Relaxed structures from a DFT study of an ordered monolayer of the carboxylic acid C9H18O2 (R-COOH → RCOO* + H*, R = octyl, H* on a surface anion) on bare monoclinic HfO2(001)

They can include metastable forms, forms that only their symmetry keeps from distorting, and reference structures, such as a clean host or a free molecule. Many lattices were held, and may come from another functional. Learned potentials proposed many of the starting structures, and made any amorphous part.

A slab (9 C, 18 H, 8 Hf and 18 O atoms), relaxed in rev-vdW-DF2 with the first 6 atoms held:
53
Lattice="5.0895 0 0 0 5.1842 0 0 0 42" pbc="T T F"
O 4.043 3.686 1
O 1.29 1.035 1.263
Hf 2.806 4.949 1.895
Hf 0.106 2.399 2.099
O 1.55 3.67 2.667
O 3.633 1.3 2.998
O 3.937 3.965 3.573
O 0.867 1.605 4.003
Hf 2.478 2.809 4.464
Hf 4.75 0.219 4.829
O 1.252 4.185 5.281
O 3.181 1.303 5.75
O 3.608 3.845 6.157
O 0.43 0.954 6.688
Hf 2.075 4.953 7.105
Hf 4.309 2.371 7.471
O 0.868 3.528 7.908
O 2.768 1.302 8.392
O 3.191 3.952 8.789
O 0.004 1.584 9.317
Hf 1.642 2.742 9.748
Hf 3.946 0.173 10.127
O 0.486 4.198 10.559
H 1.442 0.224 10.883
O 2.141 0.963 10.892
O 3.125 3.377 11.328
O 4.384 1.571 11.895
C 3.965 2.741 12.109
H 4.519 4.547 13.069
H 1.27 2.535 13.15
C 4.427 3.483 13.338
C 0.632 2.939 13.954
H 3.592 3.431 14.065
H 1.186 3.782 14.404
H 4.879 1.049 14.598
H 2.263 0.787 14.73
C 0.41 1.863 15.017
C 1.718 1.287 15.557
H 2.373 2.117 15.89
H 4.914 2.293 15.854
H 3.367 4.398 16.413
H 0.85 4.675 16.405
C 1.525 0.311 16.717
C 2.834 4.907 17.241
H 1.001 0.827 17.545
H 3.5 0.545 17.566
H 4.521 2.849 18.14
H 1.99 3.094 18.067
C 2.641 3.925 18.398
C 3.958 3.368 18.934
H 2.093 4.431 19.214
H 4.603 4.177 19.316
H 3.796 2.65 19.753

A slab (9 C, 18 H, 8 Hf and 18 O atoms), relaxed in rev-vdW-DF2 with the first 6 atoms held:
53
Lattice="5.0895 0 0 0 5.1842 0 0 0 42" pbc="T T F"
O 4.043 3.686 1
O 1.29 1.035 1.263
Hf 2.806 4.949 1.895
Hf 0.106 2.399 2.099
O 1.55 3.67 2.667
O 3.633 1.3 2.998
O 3.937 3.964 3.574
O 0.868 1.605 4.002
Hf 2.478 2.808 4.464
Hf 4.75 0.219 4.83
O 1.252 4.184 5.282
O 3.181 1.303 5.75
O 3.608 3.846 6.158
O 0.432 0.956 6.686
Hf 2.075 4.953 7.106
Hf 4.309 2.371 7.47
O 0.867 3.529 7.911
O 2.769 1.301 8.391
O 3.19 3.95 8.791
O 0.006 1.581 9.314
Hf 1.641 2.741 9.75
Hf 3.949 0.172 10.126
O 0.484 4.196 10.563
H 1.443 0.22 10.881
O 2.143 0.958 10.891
O 3.121 3.367 11.329
O 4.387 1.563 11.898
C 3.947 2.725 12.119
H 4.671 4.455 13.129
C 4.344 3.433 13.386
H 0.106 2.891 13.823
H 2.349 4.082 13.939
H 2.174 1.612 14.007
C 3.177 3.502 14.387
C 2.677 2.131 14.848
H 3.545 1.496 15.116
H 3.524 4.081 15.262
H 0.642 0.4 15.637
H 0.897 2.914 15.813
C 1.73 2.224 16.047
C 1.163 0.877 16.491
H 1.997 0.197 16.751
H 2.267 2.691 16.898
H 4.297 4.281 17.332
H 4.434 1.622 17.405
C 0.206 0.982 17.68
C 4.785 4.811 18.171
H 0.713 1.504 18.515
H 0.557 4.182 18.462
H 2.929 0.346 19.07
C 3.809 4.923 19.342
H 3.447 3.933 19.665
H 4.288 0.22 20.211

A slab (9 C, 18 H, 8 Hf and 18 O atoms), relaxed in rev-vdW-DF2 with the first 6 atoms held:
53
Lattice="5.0895 0 0 0 5.1842 0 0 0 42" pbc="T T F"
O 4.043 3.686 1
O 1.29 1.035 1.263
Hf 2.806 4.949 1.895
Hf 0.106 2.399 2.099
O 1.55 3.67 2.667
O 3.633 1.3 2.998
O 3.943 3.971 3.565
O 0.85 1.623 4.029
Hf 2.492 2.799 4.456
Hf 4.748 0.209 4.838
O 1.28 4.208 5.251
O 3.17 1.285 5.746
O 3.628 3.814 6.132
O 0.386 0.884 6.761
Hf 2.086 4.932 7.078
Hf 4.323 2.386 7.489
O 0.925 3.45 7.834
O 2.755 1.29 8.377
O 3.222 3.955 8.744
O 5 1.768 9.487
Hf 1.691 2.719 9.741
Hf 3.81 0.239 10.087
O 0.578 4.366 10.428
H 1.178 5.085 10.818
O 2.244 1.172 10.888
O 3.005 3.714 11.302
O 4.165 0.018 12.412
C 3.559 4.095 12.425
H 1.732 2.091 13.119
H 4.19 2.335 13.355
C 3.531 3.188 13.61
C 2.152 2.631 13.985
H 1.466 3.464 14.23
H 3.991 3.722 14.457
H 0.456 0.566 14.818
H 2.967 0.858 14.895
C 2.279 1.678 15.175
C 0.956 1.086 15.659
H 0.273 1.904 15.963
H 2.767 2.206 16.018
H 1.829 4.488 16.523
H 4.419 4.161 16.569
C 1.15 0.123 16.831
C 4.944 4.708 17.377
H 4.259 0.336 17.684
H 1.674 0.651 17.652
H 0.789 2.965 18.248
H 3.369 2.565 18.298
C 0.085 3.761 18.556
C 3.889 3.133 19.088
H 0.591 4.316 19.368
H 3.189 3.904 19.451
H 4.089 2.44 19.92

A slab (18 C, 36 H, 24 Hf and 52 O atoms), relaxed in rev-vdW-DF2 with the first 18 atoms held:
130
Lattice="-10.179 5.1842 0 -5.0895 -5.1842 0 0 0 42" pbc="T T F"
O -11.226 -1.498 1
O -6.136 -1.498 1
O -11.226 3.686 1
O -13.978 1.035 1.263
O -8.889 1.035 1.263
O -3.799 1.035 1.263
Hf -12.462 -0.235 1.895
Hf -7.373 -0.235 1.895
Hf -2.283 -0.235 1.895
Hf -4.983 -2.785 2.099
Hf -10.072 2.399 2.099
Hf -4.983 2.399 2.099
O -8.629 -1.515 2.667
O -3.539 -1.515 2.667
O -8.629 3.67 2.667
O -6.546 -3.885 2.998
O -11.635 1.299 2.998
O -6.546 1.299 2.998
O -11.337 -1.215 3.56
O -6.242 -1.233 3.584
O -11.343 3.97 3.586
O -4.209 -3.613 3.988
O -9.303 1.6 3.968
O -4.197 1.57 3.988
Hf -7.708 2.813 4.449
Hf -7.702 -2.383 4.477
Hf -2.609 -2.402 4.47
Hf -5.439 -4.961 4.846
Hf -10.527 0.243 4.814
Hf -5.412 0.205 4.82
O -8.941 -0.997 5.266
O -8.974 4.141 5.341
O -3.891 -1.111 5.367
O -6.961 1.297 5.683
O -7.007 -3.906 5.76
O -12.096 1.293 5.753
O -11.671 -1.329 6.105
O -6.595 -1.361 6.192
O -1.48 -1.342 6.167
O -9.702 1.06 6.605
O -4.622 -4.145 6.696
O -4.62 0.973 6.652
Hf -3.045 -0.296 7.115
Hf -13.201 -0.244 7.112
Hf -8.099 -0.164 7.055
Hf -5.815 2.428 7.407
Hf -5.901 -2.832 7.539
Hf -10.923 2.416 7.543
O -9.334 -1.503 7.899
O -9.342 3.657 8.111
O -4.5 -1.389 8.185
O -7.377 1.367 8.246
O -7.478 -3.922 8.352
O -12.508 1.258 8.409
O -1.932 -1.355 8.748
O -11.967 -1.305 8.682
O -6.979 -1.246 8.888
O -10.013 1.51 9.232
O -4.981 1.676 9.291
O -5.127 -3.687 9.392
Hf -8.333 2.564 9.695
Hf -8.645 -2.156 9.806
Hf -3.411 -2.609 9.889
Hf -5.556 -0.116 9.88
Hf -11.318 0.158 10.04
Hf -1.664 0.345 10.093
O -3.636 -0.605 10.481
O -9.752 -0.868 10.755
O -7.16 1.106 10.757
O -7.601 -3.341 11.021
O -12.775 -1.075 11
O -12.298 1.617 11.001
O -10.705 4.272 11.302
H -7.446 0.857 11.657
O -9.505 2.421 11.657
O -4.599 -2.726 11.818
O -5.997 -0.955 11.762
H -13.205 -0.812 11.83
C -10.405 3.232 12.017
C -5.496 -2 12.335
H -8.439 -0.998 12.82
H -2.635 -0.911 12.908
H -10.89 -0.131 13.279
H -11.646 2.083 13.255
C -11.103 3.038 13.341
H -6.527 -3.339 13.554
C -6.018 -2.37 13.7
C -1.87 -1.008 13.699
H -1.301 -0.063 13.693
H -8.754 -2.445 13.765
C -8.402 -1.399 13.845
H -13.395 0.55 13.915
H -11.089 -1.716 14.029
H -10.323 2.893 14.11
C -10.814 -0.664 14.246
H -5.136 -2.583 14.327
H -6.555 -0.367 14.333
C -6.971 -1.39 14.384
H -4.136 0.19 14.423
H -8.4 4.038 14.428
C -9.366 -0.615 14.735
C -13.262 -0.123 14.786
H -9.037 0.442 14.807
H -3.167 -2.097 15.043
C -2.576 -1.162 15.044
C -11.805 -0.086 15.255
C -3.494 0.031 15.314
H -2.882 0.949 15.405
H -5.104 -4.902 15.544
H -7.001 -1.655 15.457
H -11.527 0.956 15.504
H -5.849 1.262 15.725
H -9.319 -1.019 15.767
H -1.837 -1.268 15.862
C -14.241 0.26 15.897
H -11.721 -0.654 16.2
H -14.005 1.257 16.306
H -4.967 -1.043 16.472
C -4.387 -0.104 16.546
H -14.184 -0.457 16.733
C -5.355 1.072 16.699
H -4.786 1.993 16.929
H -7.941 2.14 16.853
H -3.766 -0.2 17.456
H -6.966 -0.088 17.541
C -6.433 0.855 17.761
C -7.44 2.003 17.827
H -6.943 2.953 18.083
H -8.22 1.819 18.582
H -5.958 0.715 18.748

A slab (18 C, 36 H, 24 Hf and 52 O atoms), relaxed in rev-vdW-DF2 with the first 18 atoms held:
130
Lattice="-10.179 5.1842 0 -5.0895 -5.1842 0 0 0 42" pbc="T T F"
O -11.226 -1.498 1
O -6.136 -1.498 1
O -11.226 3.686 1
O -13.978 1.035 1.263
O -8.889 1.035 1.263
O -3.799 1.035 1.263
Hf -12.462 -0.235 1.895
Hf -7.373 -0.235 1.895
Hf -2.283 -0.235 1.895
Hf -4.983 -2.785 2.099
Hf -10.072 2.399 2.099
Hf -4.983 2.399 2.099
O -8.629 -1.515 2.667
O -3.539 -1.515 2.667
O -8.629 3.67 2.667
O -6.546 -3.885 2.998
O -11.635 1.299 2.998
O -6.546 1.299 2.998
O -11.332 -1.234 3.586
O -6.254 -1.214 3.588
O -11.338 3.968 3.557
O -4.21 -3.588 3.962
O -9.285 1.568 3.987
O -4.208 1.571 3.99
Hf -2.617 -2.374 4.448
Hf -7.699 -2.401 4.471
Hf -7.701 2.799 4.48
Hf -5.435 -4.943 4.81
Hf -10.498 0.204 4.821
Hf -5.438 0.223 4.85
O -3.883 -1.042 5.339
O -8.945 4.179 5.27
O -8.98 -1.112 5.369
O -12.046 1.295 5.679
O -7.005 -3.891 5.757
O -7.006 1.277 5.764
O -1.492 -1.328 6.102
O -11.686 -1.364 6.199
O -6.572 -1.342 6.168
O -4.605 -4.117 6.587
O -9.704 0.972 6.653
O -4.624 1.036 6.703
Hf -8.134 -0.297 7.122
Hf -13.189 -0.164 7.055
Hf -3.02 -0.247 7.112
Hf -10.896 2.432 7.406
Hf -5.844 -2.781 7.531
Hf -5.904 2.347 7.551
O -9.334 3.691 7.912
O -4.257 -1.536 8.098
O -9.589 -1.392 8.188
O -12.453 1.361 8.239
O -7.427 -3.927 8.412
O -7.478 1.257 8.359
O -1.775 -1.313 8.676
O -7.016 -1.358 8.761
O -12.076 -1.246 8.897
O -4.913 -3.711 9.19
O -10.066 1.682 9.293
O -5.133 1.494 9.412
Hf -3.256 -2.614 9.666
Hf -8.661 3.043 9.828
Hf -8.5 -2.602 9.893
Hf -10.656 -0.109 9.88
Hf -1.144 0.169 10.045
Hf -6.769 0.346 10.116
O -8.739 -0.605 10.487
O -12.248 1.138 10.764
O -9.792 4.305 10.799
O -2.748 -0.955 10.895
O -7.186 -3.533 11.006
O -7.623 1.846 11.032
O -5.712 -0.871 11.437
O -4.465 -2.734 11.544
H -3.313 -0.529 11.562
H -12.568 0.858 11.643
O -11.109 -0.99 11.73
O -9.684 -2.74 11.833
C -5.338 -1.966 12.034
C -10.593 -2.019 12.328
C -5.828 -2.202 13.433
H -3.123 -1.42 13.391
H -6.906 -1.98 13.477
H -7.123 2.667 13.581
H -5.672 -3.262 13.682
C -6.045 2.877 13.704
H -8.928 -0.606 13.973
H -5.256 -0.236 14.138
H -5.553 1.971 14.09
H -0.945 -0.541 14.187
H -11.404 -0.224 14.242
C -3.536 -1.519 14.41
C -5.047 -1.288 14.403
H -3.321 -2.563 14.706
C -10.918 -1.125 14.66
C -9.439 -0.85 14.926
H -13.975 0.375 14.961
H -3.045 0.484 15.064
C -1.265 -0.734 15.231
H -8.964 -1.78 15.301
C -2.781 -0.559 15.329
H -5.451 -1.44 15.42
H -7.135 0.598 15.377
H -11.183 3.393 15.433
H -9.567 1.232 15.513
H -11.43 -1.346 15.613
C -9.194 0.276 15.932
H -5.88 -3.966 16.045
C -14.232 0.058 15.99
H -8.848 4.178 16.055
C -0.476 0.164 16.183
C -7.717 0.415 16.299
H -3.109 -0.704 16.377
H -7.358 -0.554 16.7
H -5.363 1.811 16.695
H -9.783 0.087 16.849
H -12.352 0.824 16.817
H -7.789 2.484 16.925
H -3.551 -3.247 16.982
C -13.436 0.874 17.008
H -0.733 -0.094 17.229
C -7.415 1.516 17.312
C -5.924 1.645 17.634
H -13.615 0.507 18.032
H -5.556 0.684 18.039
H -11.065 -1.443 18.238
H -7.978 1.327 18.246
C -5.62 2.77 18.622
H -9.629 -2.324 18.815
H -6.12 2.595 19.588

A slab (18 C, 36 H, 24 Hf and 52 O atoms), relaxed in rev-vdW-DF2 with the first 18 atoms held:
130
Lattice="-10.179 5.1842 0 -5.0895 -5.1842 0 0 0 42" pbc="T T F"
O -11.226 -1.498 1
O -6.136 -1.498 1
O -11.226 3.686 1
O -13.978 1.035 1.263
O -8.889 1.035 1.263
O -3.799 1.035 1.263
Hf -12.462 -0.235 1.895
Hf -7.373 -0.235 1.895
Hf -2.283 -0.235 1.895
Hf -4.983 -2.785 2.099
Hf -10.072 2.399 2.099
Hf -4.983 2.399 2.099
O -8.629 -1.515 2.667
O -3.539 -1.515 2.667
O -8.629 3.67 2.667
O -6.546 -3.885 2.998
O -11.635 1.299 2.998
O -6.546 1.299 2.998
O -11.332 -1.234 3.586
O -6.254 -1.213 3.588
O -11.338 3.968 3.557
O -4.21 -3.587 3.961
O -9.285 1.568 3.987
O -4.208 1.571 3.99
Hf -2.617 -2.373 4.448
Hf -7.7 -2.4 4.471
Hf -7.701 2.8 4.48
Hf -5.436 -4.942 4.809
Hf -10.499 0.205 4.821
Hf -5.439 0.223 4.849
O -3.884 -1.042 5.339
O -8.946 4.18 5.269
O -8.98 -1.112 5.369
O -12.046 1.296 5.678
O -7.005 -3.89 5.757
O -7.007 1.277 5.763
O -1.492 -1.327 6.101
O -11.687 -1.363 6.198
O -6.573 -1.342 6.168
O -4.605 -4.115 6.585
O -9.704 0.973 6.652
O -4.625 1.036 6.703
Hf -8.135 -0.296 7.123
Hf -13.19 -0.163 7.054
Hf -3.021 -0.246 7.111
Hf -10.895 2.433 7.405
Hf -5.845 -2.781 7.53
Hf -5.905 2.347 7.55
O -9.336 3.694 7.912
O -4.258 -1.534 8.097
O -9.59 -1.392 8.187
O -12.451 1.361 8.239
O -7.428 -3.925 8.411
O -7.479 1.258 8.358
O -1.776 -1.311 8.674
O -7.015 -1.357 8.761
O -12.077 -1.244 8.895
O -4.911 -3.714 9.184
O -10.066 1.684 9.292
O -5.133 1.494 9.411
Hf -3.256 -2.611 9.662
Hf -8.661 3.045 9.827
Hf -8.502 -2.6 9.893
Hf -10.659 -0.106 9.879
Hf -1.143 0.171 10.043
Hf -6.77 0.347 10.115
O -8.742 -0.603 10.485
O -12.247 1.141 10.764
O -9.792 4.307 10.798
O -2.745 -0.955 10.896
O -7.186 -3.531 11.004
O -7.624 1.847 11.03
O -5.721 -0.867 11.445
O -4.468 -2.728 11.527
H -3.304 -0.532 11.57
H -12.568 0.865 11.645
O -11.114 -0.993 11.726
O -9.685 -2.741 11.831
C -5.339 -1.965 12.028
C -10.601 -2.025 12.322
C -5.815 -2.218 13.429
H -3.092 -1.488 13.38
H -6.89 -1.984 13.491
H -7.143 2.668 13.565
H -5.666 -3.284 13.659
C -6.063 2.862 13.692
H -8.936 -0.631 13.969
H -5.584 1.945 14.069
H -0.88 -0.642 14.216
H -5.209 -0.268 14.15
H -11.404 -0.244 14.262
C -3.504 -1.574 14.401
C -5.012 -1.326 14.402
H -3.299 -2.617 14.709
C -10.922 -1.154 14.663
C -9.439 -0.894 14.921
H -2.989 0.433 15.018
H -13.891 0.19 15.066
H -8.967 -1.835 15.268
C -1.23 -0.805 15.255
C -2.746 -0.608 15.312
H -5.41 -1.482 15.42
H -7.126 0.53 15.361
H -11.169 3.325 15.493
H -11.429 -1.386 15.616
H -9.55 1.172 15.561
C -9.174 0.205 15.949
H -5.82 -4.018 16.007
C -14.211 -0.052 16.098
C -0.458 0.111 16.206
H -8.867 4.066 16.245
C -7.69 0.327 16.29
H -3.098 -0.722 16.356
H -7.329 -0.653 16.659
H -5.328 1.715 16.651
H -9.748 -0.004 16.872
H -3.498 -3.311 16.978
H -12.347 0.692 16.976
H -7.74 2.379 16.971
C -13.436 0.803 17.099
H -0.775 -0.092 17.247
C -7.359 1.402 17.323
C -5.859 1.521 17.603
H -5.48 0.549 17.968
H -13.689 0.524 18.135
H -10.985 -1.586 18.267
H -7.895 1.19 18.268
C -5.522 2.619 18.61
H -9.525 -2.475 18.766
H -5.985 2.415 19.589

A slab (18 C, 36 H, 24 Hf and 52 O atoms), relaxed in rev-vdW-DF2 with the first 18 atoms held:
130
Lattice="-10.179 5.1842 0 -5.0895 -5.1842 0 0 0 42" pbc="T T F"
O -11.226 -1.498 1
O -6.136 -1.498 1
O -11.226 3.686 1
O -13.978 1.035 1.263
O -8.889 1.035 1.263
O -3.799 1.035 1.263
Hf -12.462 -0.235 1.895
Hf -7.373 -0.235 1.895
Hf -2.283 -0.235 1.895
Hf -4.983 -2.785 2.099
Hf -10.072 2.399 2.099
Hf -4.983 2.399 2.099
O -8.629 -1.515 2.667
O -3.539 -1.515 2.667
O -8.629 3.67 2.667
O -6.546 -3.885 2.998
O -11.635 1.299 2.998
O -6.546 1.299 2.998
O -11.335 -1.208 3.571
O -6.235 -1.223 3.571
O -11.336 3.967 3.586
O -4.222 -3.587 4
O -9.325 1.624 4.011
O -4.222 1.604 4.015
Hf -7.691 -2.381 4.463
Hf -2.605 -2.394 4.469
Hf -7.706 2.815 4.455
Hf -5.422 -4.97 4.837
Hf -10.535 0.236 4.829
Hf -5.422 0.207 4.833
O -8.905 -0.953 5.23
O -3.838 -1.029 5.3
O -8.929 4.177 5.296
O -6.99 -3.898 5.745
O -12.103 1.29 5.737
O -6.998 1.303 5.736
O -11.659 -1.339 6.138
O -6.565 -1.358 6.154
O -1.465 -1.363 6.195
O -4.632 -4.223 6.703
O -4.675 0.928 6.704
O -9.771 0.956 6.732
Hf -3.011 -0.257 7.106
Hf -13.174 -0.236 7.12
Hf -8.122 -0.238 7.058
Hf -5.893 2.38 7.428
Hf -5.833 -2.819 7.494
Hf -10.915 2.416 7.558
O -9.315 -1.691 7.773
O -4.276 -1.568 7.992
O -9.244 3.507 7.954
O -7.413 -3.914 8.362
O -12.425 1.256 8.386
O -7.43 1.284 8.364
O -12.004 -1.276 8.809
O -7.005 -1.283 8.768
O -1.909 -1.226 8.843
O -5.091 1.631 9.342
O -5.068 -3.567 9.358
O -10.152 1.715 9.543
Hf -8.525 -2.487 9.62
Hf -8.383 2.665 9.828
Hf -3.53 -2.321 9.902
Hf -6.208 0.141 9.986
Hf -11.469 0.293 10.115
Hf -1.226 0.272 10.16
O -9.477 -0.865 10.474
O -9.565 4.291 10.553
O -4.871 -1.074 10.748
O -7.555 -3.55 10.937
H -8.898 -0.166 10.901
O -12.988 1.27 10.907
H -14.083 -0.2 10.993
O -7.635 1.075 10.97
O -12.169 -1.457 11.385
O -2.253 -1.285 11.372
C -11.492 -1.034 12.425
O -11.015 0.133 12.354
C -1.759 -0.933 12.532
O -0.933 0.015 12.517
H -9.303 -2.686 12.738
H -9.173 -1.114 13.539
H -6.608 2.292 13.463
H -12.754 2.538 13.47
C -9.633 -2.114 13.623
C -11.168 -1.934 13.576
C -2.238 -1.637 13.763
H -9.855 2.472 13.758
H -7.214 -3.34 13.954
H -3.149 -1.084 14.072
H -11.509 -1.441 14.505
C -10.351 2.402 14.746
H -7.202 -1.775 14.769
H -10.862 1.422 14.751
C -9.097 -2.799 14.877
C -7.565 -2.817 14.862
H -0.7 -0.693 14.936
H -7.92 1.085 14.894
H -4.397 1.351 14.948
C -11.388 3.516 14.894
H -5.049 -3.87 15.117
H -9.457 -2.266 15.779
H -8.701 3.374 15.75
C -8.373 1.238 15.893
C -9.303 2.45 15.857
H -11.913 3.39 15.855
H -5.915 -0.034 16.013
C -6.936 -3.46 16.097
C -5.406 -3.429 16.069
H -5.061 -2.377 16.059
H -8.97 0.327 16.095
H -13.049 0.608 16.239
H -2.19 0.676 16.182
H -6.664 2.269 16.731
H -9.813 2.536 16.837
C -7.268 1.366 16.944
H -7.296 -2.953 17.013
C -6.349 0.148 17.015
C -4.763 -4.164 17.246
H -6.955 -0.746 17.247
C -13.414 1.025 17.194
H -0.039 -0.023 17.263
H -13.019 2.051 17.278
H -4.591 1.161 17.82
H -7.727 1.537 17.937
C -5.228 0.29 18.043
H -12.974 0.431 18.011
H -4.58 -0.601 18.062
H -5.104 -3.707 18.193
H -5.637 0.427 19.058
